Relaxed surfaces of Ir8WTl (Cmmm)

Miller indices refer to the conventional cell with roughly a = 44.0 Å, b = 3.9 Å, c = 3.9 Å. A slab's termination, or an adsorbate's site, needn't be the most stable one. Unless it was free, the lattice is the bulk crystal's, which may come from another functional.

A (100) slab (16 Ir, 2 Tl and 2 W atoms), relaxed in RPBE:
20
Lattice="3.9055 0 0 0 3.9054 0 0 0 34.5817" pbc="T T F"
Tl 0 0 7.352
Ir 1.953 0 9.616
Ir 0 1.953 9.616
W 0 0 11.447
Ir 1.953 1.953 11.438
Ir 1.953 0 13.382
Ir 0 1.953 13.383
Ir 1.953 1.953 15.336
Ir 0 0 15.411
Ir 1.953 0 17.291
Ir 0 1.953 17.291
Ir 0 0 19.17
Ir 1.953 1.953 19.245
Ir 1.953 0 21.199
Ir 0 1.953 21.199
W 0 0 23.135
Ir 1.953 1.953 23.143
Ir 1.953 0 24.965
Ir 0 1.953 24.965
Tl 0 0 27.23

A (100) slab with O added as an adsorbate (32 Ir, 1 O, 4 Tl and 4 W atoms), relaxed in RPBE with the first 34 atoms held:
41
Lattice="3.9055 3.9054 0 -3.9055 3.9054 0 0 0 34.5817" pbc="T T F"
Tl 0 0 6.102
Tl 0 3.905 6.102
Ir 0 1.953 8.366
Ir -1.953 3.905 8.366
Ir 1.953 3.905 8.366
Ir 0 5.858 8.366
W 0 0 10.197
Ir -1.953 1.953 10.188
Ir 1.953 1.953 10.188
W 0 3.905 10.197
Ir 0 1.953 12.132
Ir -1.953 3.905 12.132
Ir 1.953 3.905 12.132
Ir 0 5.858 12.132
Ir -1.953 1.953 14.086
Ir 1.953 1.953 14.086
Ir 0 0 14.161
Ir 0 3.905 14.161
Ir 0 1.953 16.041
Ir -1.953 3.905 16.041
Ir 1.953 3.905 16.041
Ir 0 5.858 16.041
Ir 0 0 17.92
Ir 0 3.905 17.92
Ir -1.953 1.953 17.995
Ir 1.953 1.953 17.995
Ir 0 1.953 19.949
Ir -1.953 3.905 19.949
Ir 1.953 3.905 19.949
Ir 0 5.858 19.949
W 0 0 21.885
Ir -1.953 1.953 21.893
Ir 1.953 1.953 21.893
W 0 3.905 21.885
Ir 1.955 3.899 23.704
Ir -0.007 5.86 23.704
Ir 0.025 1.959 23.762
Ir -1.946 3.93 23.762
O -1.15 2.755 25.263
Tl 3.89 3.89 26.171
Tl 0.454 4.359 26.314

A (100) slab with O added as an adsorbate (32 Ir, 1 O, 4 Tl and 4 W atoms), relaxed in RPBE with the first 34 atoms held:
41
Lattice="3.9055 3.9054 0 -3.9055 3.9054 0 0 0 34.5817" pbc="T T F"
Tl 0 0 6.102
Tl 0 3.905 6.102
Ir 0 1.953 8.366
Ir -1.953 3.905 8.366
Ir 1.953 3.905 8.366
Ir 0 5.858 8.366
W 0 0 10.197
Ir -1.953 1.953 10.188
Ir 1.953 1.953 10.188
W 0 3.905 10.197
Ir 0 1.953 12.133
Ir -1.953 3.905 12.132
Ir 1.953 3.905 12.132
Ir 0 5.858 12.133
Ir -1.953 1.953 14.086
Ir 1.953 1.953 14.086
Ir 0 0 14.161
Ir 0 3.905 14.161
Ir 0 1.953 16.041
Ir -1.953 3.905 16.041
Ir 1.953 3.905 16.041
Ir 0 5.858 16.041
Ir 0 0 17.92
Ir 0 3.905 17.92
Ir -1.953 1.953 17.995
Ir 1.953 1.953 17.995
Ir 0 1.953 19.949
Ir -1.953 3.905 19.949
Ir 1.953 3.905 19.949
Ir 0 5.858 19.949
W 0 0 21.885
Ir -1.953 1.953 21.893
Ir 1.953 1.953 21.893
W 0 3.905 21.885
Ir -0.011 1.953 23.721
Ir -1.953 3.895 23.721
Ir 1.953 3.916 23.721
Ir 0.011 5.858 23.721
O -1.953 1.953 24.99
Tl 0 0 26.239
Tl 0 3.905 26.239

A (100) slab with O added as an adsorbate (32 Ir, 1 O, 4 Tl and 4 W atoms), relaxed in RPBE with the first 34 atoms held:
41
Lattice="3.9055 3.9054 0 -3.9055 3.9054 0 0 0 34.5817" pbc="T T F"
Tl 0 0 6.102
Tl 0 3.905 6.102
Ir 0 1.953 8.366
Ir -1.953 3.905 8.366
Ir 1.953 3.905 8.366
Ir 0 5.858 8.366
W 0 0 10.197
Ir -1.953 1.953 10.188
Ir 1.953 1.953 10.188
W 0 3.905 10.197
Ir 0 1.953 12.133
Ir -1.953 3.905 12.132
Ir 1.953 3.905 12.132
Ir 0 5.858 12.133
Ir -1.953 1.953 14.086
Ir 1.953 1.953 14.086
Ir 0 0 14.161
Ir 0 3.905 14.161
Ir 0 1.953 16.041
Ir -1.953 3.905 16.041
Ir 1.953 3.905 16.041
Ir 0 5.858 16.041
Ir 0 0 17.92
Ir 0 3.905 17.92
Ir -1.953 1.953 17.995
Ir 1.953 1.953 17.995
Ir 0 1.953 19.949
Ir -1.953 3.905 19.949
Ir 1.953 3.905 19.949
Ir 0 5.858 19.949
W 0 0 21.885
Ir -1.953 1.953 21.893
Ir 1.953 1.953 21.893
W 0 3.905 21.885
Ir 0.007 1.94 23.692
Ir 1.953 3.895 23.722
Ir -0.007 5.846 23.692
Ir -1.953 3.884 23.761
O -1.953 3.68 25.702
Tl -0.229 0.676 26.351
Tl 0.229 4.581 26.351

A (100) slab (32 Ir, 4 Tl and 4 W atoms), relaxed in RPBE with the first 34 atoms held:
40
Lattice="3.9055 3.9054 0 -3.9055 3.9054 0 0 0 34.5817" pbc="T T F"
Tl 0 0 6.102
Tl 0 3.905 6.102
Ir 0 1.953 8.366
Ir -1.953 3.905 8.366
Ir 1.953 3.905 8.366
Ir 0 5.858 8.366
W 0 0 10.197
Ir -1.953 1.953 10.188
Ir 1.953 1.953 10.188
W 0 3.905 10.197
Ir 0 1.953 12.132
Ir -1.953 3.905 12.132
Ir 1.953 3.905 12.132
Ir 0 5.858 12.132
Ir -1.953 1.953 14.086
Ir 1.953 1.953 14.086
Ir 0 0 14.161
Ir 0 3.905 14.161
Ir 0 1.953 16.041
Ir -1.953 3.905 16.041
Ir 1.953 3.905 16.041
Ir 0 5.858 16.041
Ir 0 0 17.92
Ir 0 3.905 17.92
Ir -1.953 1.953 17.995
Ir 1.953 1.953 17.995
Ir 0 1.953 19.949
Ir -1.953 3.905 19.949
Ir 1.953 3.905 19.949
Ir 0 5.858 19.949
W 0 0 21.885
Ir -1.953 1.953 21.893
Ir 1.953 1.953 21.893
W 0 3.905 21.885
Ir -0.001 1.953 23.716
Ir -1.953 3.905 23.716
Ir 1.953 3.904 23.716
Ir -0.001 5.858 23.716
Tl 0.015 0.015 25.974
Tl 0.023 3.929 25.982
